Relaxed surfaces of GaZnGeN3 (Cc)

Miller indices refer to the conventional cell with roughly a = 9.6 Å, b = 5.5 Å, c = 5.2 Å, beta = 90.1°. A slab's termination, or an adsorbate's site, needn't be the most stable one. Unless it was free, the lattice is the bulk crystal's, which may come from another functional.

A (110) slab (6 Ga, 6 Ge, 18 N and 6 Zn atoms), relaxed in r2SCAN+rVV10 with the first 12 atoms held:
36
Lattice="5.1568 0 0 -0.0038 5.5081 0 0 0 26.737" pbc="T T F"
N 1.941 3.089 11.744
Ga 0.003 3.192 11.807
Zn 2.577 5.033 11.778
N 4.592 5.01 11.911
N 4.52 2.175 13.325
Ge 5.133 0.429 13.386
Ga 2.581 2.281 13.383
N 1.861 0.454 13.504
N 2.013 3.277 14.907
N 4.436 5.133 14.937
Zn -0.001 3.174 14.993
Ge 2.551 5.019 14.975
N 1.929 0.314 6.95
Zn 2.674 2.06 7.147
N 4.569 2.279 7.129
Ga 0.156 0.579 7.237
Ga 2.561 5.025 8.531
Ge 5.126 3.203 8.571
N 4.501 4.939 8.562
N 1.853 3.202 8.733
Zn 0.008 0.44 10.204
N 2.026 0.51 10.158
Ge 2.557 2.257 10.189
N 4.441 2.399 10.183
Zn 2.595 2.253 16.483
N 1.946 0.315 16.556
Ga 0.003 0.427 16.552
N 4.601 2.252 16.702
N 4.511 4.918 18.125
Ge 5.11 3.174 18.196
Ga 2.58 5.003 18.192
N 1.836 3.212 18.334
Ge 2.673 2.079 19.505
Zn 0.094 0.545 19.578
N 4.42 2.322 19.699
N 1.999 0.466 19.759

A (010) slab (8 Ga, 8 Ge, 24 N and 8 Zn atoms), relaxed in r2SCAN+rVV10:
48
Lattice="5.1568 0 0 -0.0077 9.5365 0 0 0 23.3145" pbc="T T F"
N 4.446 3.217 7.024
N 4.513 9.41 7.058
N 4.58 6.379 7.157
Ge 2.742 3.15 7.344
Zn 2.689 6.328 7.318
Ga 2.726 9.535 7.324
N 1.957 1.612 7.837
Zn 5.141 1.561 7.852
Ga 5.128 4.754 7.899
Ge 5.091 7.924 7.908
N 1.904 4.637 7.986
N 1.834 7.999 8.065
N 4.425 7.996 9.739
N 4.505 4.644 9.812
Zn 2.569 1.567 9.867
N 4.575 1.613 9.904
Ga 2.576 4.763 9.864
Ge 2.551 7.922 9.854
N 1.984 6.385 10.639
Ge 5.104 3.154 10.713
Zn 5.128 6.339 10.728
N 1.913 9.408 10.746
Ga 5.125 9.526 10.721
N 1.839 3.23 10.83
N 4.417 3.23 12.485
Ge 2.525 3.154 12.602
Zn 2.549 6.339 12.586
N 4.491 9.408 12.569
Ga 2.547 9.526 12.594
N 4.563 6.385 12.676
N 1.996 1.613 13.41
Zn 5.147 1.567 13.448
N 1.927 4.644 13.503
Ga -0.002 4.763 13.451
Ge 5.129 7.922 13.461
N 1.847 7.996 13.575
N 4.413 7.999 15.249
N 4.483 4.637 15.328
Ga 2.55 4.754 15.415
Ge 2.513 7.924 15.407
Zn 2.562 1.561 15.463
N 4.536 1.612 15.478
Ge 0.164 3.15 15.97
Zn 0.111 6.328 15.996
Ga 0.147 9.535 15.991
N 2.002 6.379 16.157
N 1.868 3.217 16.29
N 1.934 9.41 16.256

A (100) slab (6 Ga, 6 Ge, 18 N and 6 Zn atoms), relaxed in r2SCAN+rVV10 with the first 12 atoms held:
36
Lattice="5.1568 0 0 0 5.5147 0 0 0 26.6651" pbc="T T F"
Zn 2.581 1.857 11.738
Zn 0.003 3.658 11.738
N 4.595 1.731 11.784
N 2.017 3.784 11.784
Ge 5.133 0.918 13.326
Ge 2.555 4.597 13.326
N 1.861 0.827 13.406
N 4.439 4.687 13.406
N 4.52 1.844 14.806
N 1.941 3.67 14.806
Ga 2.581 1.847 14.927
Ga 0.003 3.667 14.927
N 1.991 1.041 7.001
N 4.569 4.474 7.001
Zn 0.121 0.734 7.113
Zn 2.699 4.781 7.113
Ge 2.542 1.847 8.506
Ge 5.121 3.667 8.506
N 4.434 1.92 8.64
N 1.856 3.595 8.64
Ga 0.009 0.897 10.136
N 1.95 0.933 10.071
Ga 2.588 4.618 10.136
N 4.529 4.581 10.071
Zn 0.008 0.893 16.444
Zn 2.586 4.622 16.444
N 2.018 1.032 16.588
N 4.597 4.482 16.588
Ge 2.543 1.839 18.131
Ge 5.121 3.676 18.131
N 4.422 1.944 18.226
N 1.843 3.57 18.226
Ga 0.08 0.796 19.499
Ga 2.658 4.718 19.499
N 1.924 0.917 19.629
N 4.502 4.598 19.629

A (310) slab (8 Ga, 8 Ge, 24 N and 8 Zn atoms), relaxed in r2SCAN+rVV10 with the first 24 atoms held:
48
Lattice="5.1568 0 0 -0.0038 9.5479 0 0 0 23.3069" pbc="T T F"
N 1.941 5.494 9.724
Ge 5.133 2.37 9.816
Ga 0.003 5.552 9.83
Zn -0.001 8.722 9.827
N 2.013 8.854 9.803
N 1.861 2.332 9.931
N 4.52 3.912 10.636
Ge 2.555 0.78 10.733
Ga 2.581 3.975 10.739
Zn 2.577 7.161 10.726
N 4.439 0.899 10.757
N 4.592 7.075 10.829
N 1.941 0.717 12.478
Ga 0.003 0.774 12.584
Zn -0.001 3.944 12.581
N 2.013 4.076 12.557
Ge 5.129 7.141 12.57
N 1.857 7.102 12.685
N 4.516 8.683 13.39
Zn 2.577 2.384 13.48
Ge 2.551 5.55 13.487
N 4.436 5.669 13.511
Ga 2.578 8.746 13.493
N 4.592 2.297 13.583
N 1.965 0.731 6.898
N 2.024 4.101 6.946
Ga 0.212 0.804 7.274
Zn 0.171 3.939 7.258
N 1.835 7.124 7.275
Ge 0.083 7.169 7.381
Zn 2.603 2.399 7.674
N 4.47 8.724 7.803
Ge 2.506 5.498 7.917
Ga 2.538 8.833 7.906
N 4.567 2.313 8.049
N 4.408 5.663 7.955
N 1.901 5.5 15.253
N 1.951 8.835 15.347
Ge 5.085 2.369 15.371
N 1.813 2.332 15.538
Ga 5.118 5.624 15.473
Zn 5.129 8.641 15.532
Ge 2.7 0.778 15.956
Ga 2.69 3.971 15.966
N 4.501 3.913 16.121
Zn 2.759 7.158 16.112
N 4.428 0.872 16.206
N 4.592 7.07 16.466
